Relaxed structures from a DFT study of a free-standing 0.95 nm diameter [100] nanowire of RuAl (Pm-3m); 16 atoms per repeat

They can include metastable forms, forms that only their symmetry keeps from distorting, and reference structures, such as a clean host or a free molecule. Many lattices were held, and may come from another functional.

A wire (8 Al and 8 Ru atoms), relaxed in PBEsol:
16
Lattice="2.983 0 0 0 19.9 0 0 -9.95 17.2339" pbc="T F F"
Ru 0 4.975 4.399
Al 1.492 3.411 5.627
Al 1.492 6.539 5.627
Ru 0 2.065 7.126
Ru 0 4.975 7.114
Ru 0 7.885 7.126
Al 1.492 0.745 8.617
Al 1.492 3.539 8.617
Al 1.492 6.411 8.617
Al 1.492 9.205 8.617
Ru 0 2.065 10.108
Ru 0 4.975 10.12
Ru 0 7.885 10.108
Al 1.492 3.411 11.607
Al 1.492 6.539 11.607
Ru 0 4.975 12.835

A wire (8 Al and 8 Ru atoms), relaxed in r2SCAN:
16
Lattice="2.983 0 0 0 19.9 0 0 -9.95 17.2339" pbc="T F F"
Ru 0 4.975 4.314
Al 1.492 3.507 5.67
Al 1.492 6.443 5.67
Ru 0 2.037 7.102
Ru 0 7.913 7.102
Ru 0 4.975 7.162
Al 1.492 0.755 8.617
Al 1.492 3.503 8.617
Al 1.492 6.447 8.617
Al 1.492 9.195 8.617
Ru 0 2.037 10.132
Ru 0 4.975 10.072
Ru 0 7.913 10.132
Al 1.492 3.506 11.564
Al 1.492 6.443 11.564
Ru 0 4.975 12.92

A wire (8 Al and 8 Ru atoms, net moment 4.5 μB), relaxed in r2SCAN:
16
Lattice="2.983 0 0 0 19.9 0 0 -9.95 17.2339" pbc="T F F"
Ru 0 4.975 4.252
Al 1.492 3.507 5.64
Al 1.492 6.443 5.64
Ru 0 2.049 7.071
Ru 0 4.975 7.143
Ru 0 7.901 7.072
Al 1.492 0.794 8.617
Al 1.492 3.506 8.617
Al 1.492 6.444 8.617
Al 1.492 9.156 8.617
Ru 0 4.975 10.091
Ru 0 2.049 10.162
Ru 0 7.901 10.163
Al 1.492 3.507 11.594
Al 1.492 6.443 11.594
Ru 0 4.975 12.982
